Relaxed structures: Imma Zn2SnO4(001) [spinel (100)] on I-42d AgAlSe2(101)

2 cells of Zn2SnO4(001) on 2 of AgAlSe2(101), with [100] along [010]; the film is strained by −0.1% and −0.5% in the plane and +0.5% along its normal. The learned potential PET-MAD placed the film on the substrate, for up to three pairs of terminations. DFT then relaxed up to 6 Å on each side of the interface, with the rest of the substrate held and the rest of the film rigid, and the same atoms of each slab alone.

The interface (16 Ag, 16 Al, 96 O, 32 Se, 24 Sn and 48 Zn atoms), relaxed in r2SCAN+rVV10:
232
Lattice="5.9761 0 0 0 12.4091 0 0 0 60.48" pbc="T T F"
Se 3.868 2.917 7.444
Se 0.88 9.122 7.444
Ag 5.735 1.438 8.04
Ag 2.747 7.642 8.04
Ag 5.642 4.197 8.817
Ag 2.654 10.402 8.817
Se 1.631 0.427 9.304
Se 4.619 6.631 9.304
Al 3.069 2.38 9.588
Al 0.081 8.584 9.588
Se 1.736 4.245 10.367
Se 4.724 10.45 10.367
Al 2.989 6.187 11.011
Al 0.001 12.392 11.011
Se 4.474 1.778 11.466
Se 1.486 7.982 11.466
Ag 0 3.775 12.312
Ag 2.988 9.979 12.312
Se 4.264 5.686 12.967
Se 1.276 11.89 12.967
Ag 2.988 1.392 13.621
Ag 0 7.597 13.621
Se 1.494 3.408 14.467
Se 4.482 9.613 14.467
Al 2.988 5.214 14.931
Al 0 11.418 14.931
Se 4.7 0.92 15.585
Se 1.712 7.125 15.585
Al 0 2.831 16.24
Al 2.988 9.036 16.24
Se 4.482 4.637 16.704
Se 1.494 10.842 16.704
Ag 2.988 0.448 17.549
Ag 0 6.653 17.549
Se 1.276 2.359 18.204
Se 4.264 8.564 18.204
Ag 2.988 4.27 18.859
Ag 0 10.475 18.859
Se 4.482 0.082 19.704
Se 1.494 6.286 19.704
Al 0 1.887 20.168
Al 2.988 8.092 20.168
Se 4.7 3.798 20.823
Se 1.712 10.003 20.823
Al 0 5.709 21.478
Al 2.988 11.914 21.478
Se 1.494 1.311 21.941
Se 4.482 7.515 21.941
Ag 3.183 3.187 22.93
Ag 0.272 9.421 23.048
Se 1.352 5.141 23.317
Se 4.224 11.262 23.381
Ag 0.051 0.637 24.017
Ag 2.997 7.075 24.053
Se 4.735 2.721 25.042
Al 0.149 4.633 25.292
Se 1.675 8.928 25.305
Al 3.035 10.862 25.435
Se 4.948 6.681 26.031
Se 1.783 0.45 26.085
Se 2.032 4.364 26.626
Se 5.001 10.666 26.659
Al 3.162 2.264 26.827
Al 0.055 8.587 27.164
Zn 4.536 5.952 28.177
Zn 1.059 0.409 28.456
O 3.502 2.147 28.547
O 0.339 8.548 28.904
Zn 1.664 3.961 28.985
O 3.323 8.624 29.03
Zn 4.374 10.319 29.011
O 2.782 11.617 28.988
O 0.516 2.218 29.221
O 5.96 5.054 29.228
Zn 1.839 9.91 29.177
Zn 4.565 3.549 29.292
O 3.23 5.195 29.305
O 0.081 11.403 29.327
Zn 3.357 0.668 30.042
Zn 3.042 7.048 30.064
Sn 0.081 8.426 31.131
O 1.618 3.824 31.239
O 1.463 6.892 31.211
O 4.728 6.882 31.226
O 4.735 9.995 31.228
O 1.687 0.628 31.319
O 4.847 0.709 31.291
Sn 0.352 2.196 31.262
O 4.8 3.643 31.296
Sn 0.124 5.301 31.25
O 1.548 9.893 31.252
Sn 0.223 11.502 31.308
Zn 3.18 3.784 32.493
Zn 3.165 9.951 32.473
O 0.143 8.335 33.221
O 0.256 2.106 33.302
O 0.157 5.419 33.276
O 0.202 11.628 33.319
Zn 1.719 0.649 33.439
Zn 4.699 0.695 33.42
Zn 1.633 6.9 33.398
Zn 4.662 6.894 33.413
O 3.158 5.443 33.542
O 3.147 8.306 33.546
O 3.2 11.611 33.547
O 3.205 2.117 33.554
Zn 0.189 3.759 34.351
Zn 0.189 9.963 34.351
O 1.776 0.656 35.575
O 4.578 0.656 35.575
Sn 3.177 2.208 35.581
O 1.774 3.759 35.589
O 4.58 3.759 35.589
Sn 3.177 5.309 35.582
O 1.776 6.861 35.575
O 4.578 6.861 35.575
Sn 3.177 8.412 35.581
O 1.774 9.963 35.589
O 4.58 9.963 35.589
Sn 3.177 11.514 35.582
Zn 0.189 0.656 36.811
Zn 0.189 6.861 36.811
O 3.177 2.311 37.622
O 3.177 5.206 37.621
O 3.177 8.516 37.622
O 3.177 11.41 37.621
Zn 1.683 3.758 37.757
Zn 4.671 3.758 37.757
Zn 1.683 9.963 37.757
Zn 4.671 9.963 37.757
O 0.189 2.311 37.89
O 0.189 5.206 37.891
O 0.189 8.515 37.89
O 0.189 11.41 37.891
Zn 3.177 0.656 38.701
Zn 3.177 6.861 38.701
O 1.592 0.656 39.939
O 4.762 0.656 39.939
Sn 0.189 2.207 39.932
O 1.59 3.759 39.925
O 4.764 3.759 39.925
Sn 0.189 5.31 39.931
O 1.592 6.861 39.939
O 4.762 6.861 39.939
Sn 0.189 8.412 39.932
O 1.59 9.963 39.925
O 4.764 9.963 39.925
Sn 0.189 11.515 39.931
Zn 3.177 3.759 41.162
Zn 3.177 9.963 41.162
O 0.189 2.103 41.972
O 0.189 5.413 41.972
O 0.189 8.308 41.972
O 0.189 11.618 41.972
Zn 1.683 0.656 42.107
Zn 4.671 0.656 42.107
Zn 1.683 6.86 42.107
Zn 4.671 6.86 42.107
O 3.177 2.104 42.241
O 3.177 5.413 42.241
O 3.177 8.308 42.241
O 3.177 11.618 42.241
Zn 0.189 3.759 43.051
Zn 0.189 9.963 43.051
O 1.776 0.656 44.276
O 4.578 0.656 44.276
Sn 3.177 2.208 44.281
O 1.774 3.759 44.289
O 4.58 3.759 44.289
Sn 3.177 5.309 44.282
O 1.776 6.861 44.276
O 4.578 6.861 44.276
Sn 3.177 8.412 44.281
O 1.774 9.963 44.289
O 4.58 9.963 44.289
Sn 3.177 11.514 44.282
Zn 0.189 0.656 45.512
Zn 0.189 6.861 45.512
O 3.177 2.311 46.322
O 3.177 5.206 46.322
O 3.177 8.516 46.322
O 3.177 11.41 46.322
Zn 1.683 3.758 46.457
Zn 4.671 3.758 46.457
Zn 1.683 9.963 46.457
Zn 4.671 9.963 46.457
O 0.189 2.311 46.591
O 0.189 5.206 46.591
O 0.189 8.515 46.591
O 0.189 11.41 46.591
Zn 3.177 0.656 47.401
Zn 3.177 6.861 47.401
O 1.583 0.655 48.638
O 4.77 0.655 48.639
Sn 0.189 2.206 48.633
O 1.58 3.758 48.589
O 4.773 3.757 48.589
Sn 0.189 5.309 48.632
O 1.583 6.86 48.638
O 4.77 6.859 48.639
Sn 0.189 8.411 48.633
O 1.58 9.962 48.589
O 4.773 9.961 48.589
Sn 0.189 11.513 48.632
Zn 3.177 3.757 49.775
Zn 3.177 9.961 49.775
O 0.187 2.124 50.685
O 0.185 5.389 50.686
O 0.187 8.328 50.685
O 0.185 11.594 50.686
Zn 1.65 0.654 50.816
Zn 4.696 0.655 50.812
O 3.173 2.104 50.814
O 3.174 5.411 50.813
Zn 1.65 6.859 50.816
Zn 4.696 6.86 50.812
O 3.173 8.309 50.814
O 3.174 11.616 50.813
Zn 0.188 3.756 51.849
Zn 0.188 9.96 51.849
Sn 3.175 2.21 52.822
Sn 3.175 5.304 52.822
Sn 3.175 8.415 52.822
Sn 3.175 11.508 52.822
O 1.852 0.654 52.968
O 4.496 0.654 52.967
O 1.834 3.757 53.038
O 4.515 3.757 53.034
O 1.852 6.859 52.968
O 4.496 6.859 52.967
O 1.834 9.961 53.038
O 4.515 9.962 53.034

The strained slab of Imma Zn2SnO4(001) [spinel (100)] alone (96 O, 24 Sn and 48 Zn atoms), relaxed in r2SCAN+rVV10:
168
Lattice="5.9761 0 0 0 12.4091 0 0 0 38.4" pbc="T T F"
Zn 0.996 0.511 7.043
O 3.787 5.725 7.02
Zn 5.394 6.721 7.037
O 2.601 11.92 7.025
O 3.247 2.569 7.238
O 3.137 8.772 7.244
Zn 1.733 3.626 7.414
Zn 4.54 3.942 7.43
Zn 4.644 9.838 7.417
Zn 1.834 10.136 7.432
O 0.252 2.189 7.517
O 0.41 5.035 7.544
O 0.155 8.401 7.518
O 5.972 11.241 7.547
Zn 3.395 0.853 8.153
Zn 2.999 7.059 8.165
O 1.523 0.602 9.564
O 4.735 0.648 9.57
Sn 0.189 2.182 9.582
O 1.635 3.699 9.62
O 4.81 3.758 9.568
Sn 0.282 5.262 9.614
O 4.857 6.807 9.562
O 1.645 6.852 9.57
Sn 0.215 8.387 9.583
O 4.746 9.905 9.622
O 1.57 9.962 9.573
Sn 0.123 11.467 9.617
Zn 3.227 3.731 10.823
Zn 3.154 9.936 10.825
O 0.181 2.078 11.621
O 0.236 5.393 11.639
O 0.221 8.281 11.622
O 0.167 11.598 11.642
Zn 1.688 0.628 11.729
Zn 4.691 6.831 11.729
Zn 4.67 0.641 11.771
Zn 1.708 6.845 11.771
O 3.183 2.073 11.889
O 3.209 5.389 11.889
O 3.196 8.277 11.889
O 3.17 11.594 11.889
Zn 0.201 3.73 12.696
Zn 0.201 9.934 12.696
O 1.788 0.628 13.92
O 4.591 0.628 13.92
Sn 3.189 2.179 13.925
O 1.787 3.73 13.933
O 4.592 3.73 13.933
Sn 3.189 5.281 13.926
O 1.788 6.832 13.92
O 4.591 6.832 13.92
Sn 3.189 8.384 13.925
O 1.787 9.934 13.933
O 4.592 9.934 13.933
Sn 3.189 11.485 13.926
Zn 0.201 0.628 15.156
Zn 0.201 6.832 15.156
O 3.189 2.283 15.966
O 3.189 5.177 15.966
O 3.189 8.487 15.966
O 3.189 11.382 15.966
Zn 1.696 3.73 16.101
Zn 4.684 3.729 16.101
Zn 1.696 9.934 16.101
Zn 4.684 9.934 16.101
O 0.202 2.282 16.235
O 0.201 5.177 16.235
O 0.202 8.487 16.235
O 0.201 11.382 16.235
Zn 3.189 0.628 17.046
Zn 3.189 6.832 17.046
O 1.604 0.628 18.284
O 4.775 0.628 18.284
Sn 0.201 2.179 18.276
O 1.603 3.73 18.27
O 4.776 3.73 18.27
Sn 0.201 5.282 18.275
O 1.604 6.832 18.284
O 4.775 6.832 18.284
Sn 0.201 8.383 18.276
O 1.603 9.935 18.27
O 4.776 9.935 18.27
Sn 0.201 11.486 18.275
Zn 3.189 3.73 19.506
Zn 3.189 9.934 19.506
O 0.201 2.075 20.316
O 0.202 5.385 20.317
O 0.201 8.279 20.316
O 0.202 11.589 20.317
Zn 1.696 0.627 20.451
Zn 4.684 0.627 20.452
Zn 1.696 6.832 20.451
Zn 4.684 6.832 20.452
O 3.189 2.075 20.585
O 3.19 5.385 20.585
O 3.189 8.28 20.585
O 3.19 11.589 20.585
Zn 0.201 3.73 21.396
Zn 0.201 9.934 21.396
O 1.788 0.628 22.62
O 4.591 0.628 22.62
Sn 3.189 2.179 22.626
O 1.787 3.73 22.634
O 4.592 3.73 22.634
Sn 3.189 5.281 22.627
O 1.788 6.832 22.62
O 4.591 6.832 22.62
Sn 3.189 8.384 22.626
O 1.787 9.934 22.634
O 4.592 9.934 22.634
Sn 3.189 11.485 22.627
Zn 0.201 0.628 23.857
Zn 0.201 6.832 23.857
O 3.189 2.283 24.667
O 3.189 5.177 24.666
O 3.189 8.487 24.667
O 3.189 11.382 24.666
Zn 1.696 3.73 24.802
Zn 4.684 3.729 24.802
Zn 1.696 9.934 24.802
Zn 4.684 9.934 24.802
O 0.202 2.282 24.936
O 0.201 5.177 24.936
O 0.202 8.487 24.936
O 0.201 11.382 24.936
Zn 3.189 0.628 25.746
Zn 3.189 6.832 25.746
O 1.593 3.729 26.934
O 4.785 3.728 26.933
O 1.593 9.934 26.934
O 4.785 9.933 26.933
O 1.595 0.627 26.982
O 4.783 0.626 26.984
Sn 0.202 2.178 26.977
Sn 0.201 5.28 26.977
O 1.595 6.831 26.982
O 4.783 6.831 26.984
Sn 0.202 8.382 26.977
Sn 0.201 11.485 26.977
Zn 3.189 3.728 28.12
Zn 3.189 9.933 28.12
O 0.199 2.095 29.03
O 0.197 5.361 29.03
O 0.199 8.3 29.03
O 0.197 11.565 29.03
Zn 1.662 0.626 29.161
Zn 4.708 0.627 29.157
O 3.185 2.075 29.158
O 3.186 5.383 29.158
Zn 1.662 6.83 29.161
Zn 4.708 6.831 29.157
O 3.185 8.28 29.158
O 3.186 11.587 29.158
Zn 0.201 3.727 30.194
Zn 0.201 9.932 30.194
Sn 3.187 2.182 31.166
Sn 3.188 5.275 31.166
Sn 3.187 8.386 31.166
Sn 3.188 11.48 31.166
O 1.865 0.625 31.313
O 4.509 0.626 31.312
O 1.865 6.83 31.313
O 4.509 6.83 31.312
O 1.846 3.728 31.383
O 4.527 3.728 31.379
O 1.846 9.933 31.383
O 4.527 9.933 31.379

The interface (16 Ag, 16 Al, 96 O, 32 Se, 24 Sn and 48 Zn atoms), relaxed in r2SCAN+rVV10:
232
Lattice="5.9761 0 0 0 12.4091 0 0 0 60.48" pbc="T T F"
Se 3.868 2.917 7.244
Se 0.88 9.122 7.244
Ag 5.735 1.438 7.84
Ag 2.747 7.642 7.84
Ag 5.642 4.197 8.617
Ag 2.654 10.402 8.617
Se 1.631 0.427 9.105
Se 4.619 6.631 9.105
Al 3.069 2.38 9.388
Al 0.081 8.584 9.388
Se 1.736 4.245 10.167
Se 4.724 10.45 10.167
Al 2.989 6.187 10.812
Al 0.001 12.392 10.812
Se 4.474 1.778 11.267
Se 1.486 7.982 11.267
Ag 0 3.775 12.112
Ag 2.988 9.979 12.112
Se 4.264 5.686 12.767
Se 1.276 11.89 12.767
Ag 2.988 1.392 13.422
Ag 0 7.597 13.422
Se 1.494 3.408 14.267
Se 4.482 9.613 14.267
Al 2.988 5.214 14.731
Al 0 11.418 14.731
Se 4.7 0.92 15.386
Se 1.712 7.125 15.386
Al 0 2.831 16.04
Al 2.988 9.036 16.04
Se 4.482 4.637 16.504
Se 1.494 10.842 16.504
Ag 2.988 0.448 17.35
Ag 0 6.653 17.35
Se 1.276 2.359 18.004
Se 4.264 8.564 18.004
Ag 2.988 4.27 18.659
Ag 0 10.475 18.659
Se 4.482 0.082 19.505
Se 1.494 6.286 19.505
Al 0 1.887 19.968
Al 2.988 8.092 19.968
Se 4.7 3.798 20.623
Se 1.712 10.003 20.623
Al 0 5.709 21.278
Al 2.988 11.914 21.278
Se 1.494 1.311 21.742
Se 4.482 7.515 21.742
Ag 5.974 9.529 22.588
Ag 3.037 3.326 22.684
Se 1.321 5.306 23.193
Se 4.25 11.441 23.235
Ag 0.217 0.702 23.951
Ag 3.209 7.144 24.067
Se 4.719 2.77 24.718
Se 1.438 9.056 24.741
Al 5.951 4.789 25.107
Al 2.974 10.827 25.145
Se 1.824 0.379 26.054
Se 4.735 6.536 26.133
Se 1.956 4.393 26.371
Al 3.185 2.332 26.474
Al 0.028 8.486 26.638
Se 4.465 10.311 26.862
O 1.024 8.443 28.131
O 3.238 2.247 28.262
Sn 1.974 0.67 28.931
Sn 1.881 3.86 28.916
Sn 2.353 10.036 28.893
O 0.79 11.417 28.937
O 0.661 2.225 28.995
O 3.358 5.321 29.059
O 0.61 5.484 29.065
Sn 2.084 6.873 29.072
O 3.459 8.342 29.111
O 3.462 11.715 29.18
Zn 5.166 11.575 30.147
Zn 4.97 5.388 30.188
O 2.063 9.881 30.942
O 2.033 0.855 30.985
Zn 0.477 2.263 31.049
O 2.036 3.68 30.962
O 1.988 7.048 31.087
Zn 3.587 8.462 31.146
O 5.009 0.824 31.265
Zn 3.452 2.258 31.25
O 4.973 3.698 31.265
O 5.066 7.046 31.292
Zn 0.628 8.514 31.283
O 5.098 9.912 31.267
Zn 2.072 11.57 32.008
Zn 2.035 5.326 32.07
Sn 5.063 0.71 33.297
O 0.465 2.27 33.293
O 3.641 2.257 33.318
Sn 5.044 3.812 33.302
O 0.457 5.359 33.315
O 3.63 5.36 33.308
Sn 5.028 6.913 33.311
O 0.452 8.477 33.339
O 3.638 8.479 33.3
Sn 5.029 10.035 33.306
O 0.48 11.568 33.297
O 3.637 11.576 33.297
Zn 2.049 2.264 34.529
Zn 2.049 8.469 34.529
O 5.037 0.609 35.339
O 5.038 3.919 35.339
O 5.037 6.814 35.339
O 5.038 10.124 35.339
Zn 0.555 5.366 35.474
Zn 3.543 5.366 35.474
Zn 0.555 11.571 35.474
Zn 3.543 11.571 35.474
O 2.049 0.609 35.608
O 2.05 3.919 35.608
O 2.049 6.814 35.608
O 2.05 10.124 35.608
Zn 5.037 2.264 36.418
Zn 5.037 8.469 36.418
Sn 2.049 0.714 37.648
Sn 2.049 3.815 37.649
O 0.648 5.367 37.642
O 3.451 5.367 37.643
Sn 2.049 6.918 37.648
Sn 2.049 10.02 37.649
O 0.648 11.571 37.642
O 3.451 11.571 37.643
O 0.647 2.264 37.656
O 3.452 2.264 37.656
O 0.647 8.469 37.656
O 3.452 8.469 37.656
Zn 5.037 5.367 38.879
Zn 5.037 11.571 38.879
O 2.05 0.817 39.689
O 2.049 3.712 39.689
O 2.05 7.021 39.689
O 2.049 9.916 39.689
Zn 0.555 2.264 39.824
Zn 3.544 2.264 39.824
Zn 0.555 8.469 39.824
Zn 3.544 8.468 39.824
O 5.038 0.817 39.958
O 5.037 3.712 39.958
O 5.038 7.021 39.958
O 5.037 9.916 39.958
Zn 2.05 5.367 40.768
Zn 2.05 11.571 40.768
Sn 5.037 0.713 41.999
O 0.463 2.264 41.993
O 3.636 2.264 41.993
Sn 5.037 3.816 41.998
O 0.464 5.367 42.006
O 3.635 5.367 42.006
Sn 5.037 6.917 41.999
O 0.463 8.469 41.993
O 3.636 8.469 41.993
Sn 5.037 10.021 41.998
O 0.464 11.571 42.006
O 3.635 11.571 42.006
Zn 2.049 2.264 43.229
Zn 2.049 8.469 43.229
O 5.037 0.609 44.039
O 5.038 3.919 44.039
O 5.037 6.814 44.039
O 5.038 10.124 44.039
Zn 0.555 5.366 44.174
Zn 3.543 5.366 44.174
Zn 0.555 11.571 44.174
Zn 3.543 11.571 44.174
O 2.049 0.609 44.308
O 2.05 3.919 44.308
O 2.049 6.814 44.308
O 2.05 10.124 44.308
Zn 5.037 2.264 45.119
Zn 5.037 8.469 45.119
Sn 2.049 0.714 46.348
Sn 2.049 3.815 46.349
O 0.648 5.367 46.343
O 3.451 5.367 46.343
Sn 2.049 6.918 46.348
Sn 2.049 10.02 46.349
O 0.648 11.571 46.343
O 3.451 11.571 46.343
O 0.647 2.264 46.356
O 3.452 2.264 46.356
O 0.647 8.469 46.356
O 3.452 8.469 46.356
Zn 5.037 5.367 47.579
Zn 5.037 11.571 47.579
O 2.05 0.817 48.389
O 2.05 3.712 48.389
O 2.05 7.021 48.389
O 2.05 9.916 48.389
Zn 0.555 2.264 48.524
Zn 3.544 2.264 48.524
Zn 0.555 8.469 48.524
Zn 3.544 8.468 48.524
O 5.037 0.826 48.627
O 5.036 3.704 48.627
O 5.037 7.03 48.627
O 5.036 9.908 48.627
Zn 2.05 5.366 49.453
Zn 2.05 11.57 49.453
Sn 5.038 0.693 50.662
O 0.425 2.264 50.728
O 3.674 2.263 50.731
Sn 5.038 3.834 50.661
O 0.45 5.366 50.661
O 3.648 5.365 50.663
Sn 5.038 6.897 50.662
O 0.425 8.469 50.728
O 3.674 8.467 50.731
Sn 5.038 10.038 50.661
O 0.45 11.57 50.661
O 3.648 11.57 50.663
Zn 2.046 2.264 52.094
Zn 2.046 8.468 52.094
O 5.035 0.507 52.776
O 5.033 4.021 52.774
Zn 0.735 5.366 52.835
Zn 3.357 5.366 52.83
O 5.035 6.712 52.776
O 5.033 10.226 52.774
Zn 0.735 11.571 52.835
Zn 3.357 11.571 52.83
O 2.046 0.593 52.979
O 2.046 3.934 52.98
O 2.046 6.798 52.979
O 2.046 10.139 52.98
Zn 5.023 2.264 53.224
Zn 5.023 8.469 53.224

The strained slab of Imma Zn2SnO4(001) [spinel (100)] alone (96 O, 24 Sn and 48 Zn atoms), relaxed in r2SCAN+rVV10:
168
Lattice="5.9761 0 0 0 12.4091 0 0 0 38.4" pbc="T T F"
O 0.695 5.372 7.043
O 3.378 5.372 7.044
O 0.696 11.576 7.044
O 3.377 11.577 7.044
O 0.715 2.27 7.096
O 3.358 2.27 7.097
O 0.715 8.474 7.096
O 3.358 8.474 7.097
Sn 2.036 0.714 7.247
Sn 2.037 3.826 7.247
Sn 2.037 6.918 7.247
Sn 2.037 10.03 7.247
Zn 5.024 5.372 8.24
Zn 5.024 11.577 8.24
O 2.036 0.816 9.25
O 2.036 3.724 9.249
O 2.036 7.021 9.25
O 2.037 9.928 9.249
Zn 0.513 2.27 9.262
Zn 3.559 2.27 9.264
Zn 0.513 8.475 9.263
Zn 3.559 8.475 9.264
O 5.024 0.8 9.392
O 5.025 3.74 9.392
O 5.025 7.004 9.392
O 5.024 9.945 9.392
Zn 2.037 5.372 10.308
Zn 2.038 11.577 10.308
Sn 5.026 0.72 11.444
O 0.443 2.271 11.43
O 3.632 2.27 11.43
Sn 5.026 3.821 11.444
Sn 5.026 6.925 11.444
O 0.443 8.475 11.43
O 3.632 8.475 11.43
Sn 5.026 10.025 11.444
O 0.438 5.373 11.477
O 3.637 5.372 11.478
O 0.438 11.577 11.477
O 3.637 11.577 11.478
Zn 2.038 2.271 12.67
Zn 2.038 8.476 12.67
O 5.026 0.616 13.48
O 5.026 3.926 13.481
O 5.026 6.821 13.48
O 5.026 10.13 13.481
Zn 0.544 5.373 13.615
Zn 3.532 5.373 13.615
Zn 0.544 11.577 13.615
Zn 3.532 11.577 13.615
O 2.038 0.616 13.749
O 2.038 3.926 13.749
O 2.038 6.821 13.749
O 2.038 10.13 13.749
Zn 5.026 2.271 14.56
Zn 5.026 8.476 14.56
Sn 2.038 0.721 15.789
O 0.635 2.271 15.797
O 3.441 2.271 15.797
Sn 2.038 3.822 15.79
O 0.637 5.373 15.784
O 3.439 5.373 15.784
Sn 2.038 6.925 15.789
O 0.635 8.476 15.797
O 3.441 8.476 15.797
Sn 2.038 10.026 15.79
O 0.637 11.578 15.784
O 3.439 11.578 15.784
Zn 5.026 5.373 17.02
Zn 5.026 11.578 17.02
O 2.038 0.824 17.831
O 2.038 3.718 17.83
O 2.038 7.028 17.831
O 2.038 9.923 17.83
Zn 0.544 2.271 17.966
Zn 3.532 2.271 17.965
Zn 0.544 8.475 17.966
Zn 3.532 8.475 17.965
O 5.026 0.824 18.099
O 5.026 3.718 18.099
O 5.026 7.028 18.099
O 5.026 9.923 18.099
Zn 2.038 5.373 18.91
Zn 2.038 11.578 18.91
Sn 5.026 0.72 20.141
O 0.451 2.271 20.134
O 3.625 2.271 20.134
Sn 5.026 3.823 20.14
O 0.453 5.373 20.148
O 3.623 5.373 20.148
Sn 5.026 6.924 20.141
O 0.451 8.476 20.134
O 3.625 8.476 20.134
Sn 5.026 10.027 20.14
O 0.453 11.578 20.148
O 3.623 11.578 20.148
Zn 2.038 2.271 21.37
Zn 2.038 8.476 21.37
O 5.026 0.616 22.18
O 5.026 3.926 22.181
O 5.026 6.821 22.18
O 5.026 10.13 22.181
Zn 0.544 5.373 22.316
Zn 3.532 5.373 22.316
Zn 0.544 11.577 22.316
Zn 3.532 11.577 22.316
O 2.038 0.616 22.45
O 2.038 3.926 22.45
O 2.038 6.821 22.45
O 2.038 10.13 22.45
Zn 5.026 2.271 23.26
Zn 5.026 8.476 23.26
Sn 2.038 0.721 24.49
O 0.635 2.271 24.498
O 3.441 2.271 24.498
Sn 2.038 3.822 24.491
O 0.637 5.373 24.485
O 3.439 5.373 24.485
Sn 2.038 6.925 24.49
O 0.635 8.476 24.498
O 3.441 8.476 24.498
Sn 2.038 10.026 24.491
O 0.637 11.578 24.485
O 3.439 11.578 24.485
Zn 5.026 5.373 25.721
Zn 5.026 11.578 25.721
O 2.038 0.824 26.531
O 2.038 3.718 26.531
O 2.038 7.028 26.531
O 2.038 9.923 26.531
Zn 0.544 2.271 26.666
Zn 3.532 2.271 26.666
Zn 0.544 8.475 26.666
Zn 3.532 8.475 26.666
O 5.025 0.833 26.768
O 5.025 3.71 26.768
O 5.025 7.037 26.768
O 5.025 9.915 26.768
Zn 2.038 5.372 27.594
Zn 2.038 11.577 27.594
Sn 5.027 0.7 28.803
Sn 5.027 3.84 28.802
O 0.438 5.372 28.802
O 3.637 5.372 28.804
Sn 5.027 6.904 28.803
Sn 5.027 10.045 28.802
O 0.438 11.577 28.802
O 3.637 11.577 28.804
O 0.413 2.271 28.87
O 3.662 2.269 28.873
O 0.413 8.475 28.87
O 3.662 8.474 28.873
Zn 2.034 2.27 30.235
Zn 2.034 8.475 30.235
O 5.023 0.514 30.917
O 5.021 4.028 30.915
O 5.023 6.718 30.917
O 5.021 10.232 30.915
Zn 0.724 5.373 30.977
Zn 3.346 5.373 30.972
Zn 0.724 11.578 30.977
Zn 3.346 11.577 30.972
O 2.035 0.6 31.12
O 2.034 3.941 31.122
O 2.035 6.804 31.12
O 2.034 10.146 31.122
Zn 5.011 2.271 31.366
Zn 5.011 8.475 31.366
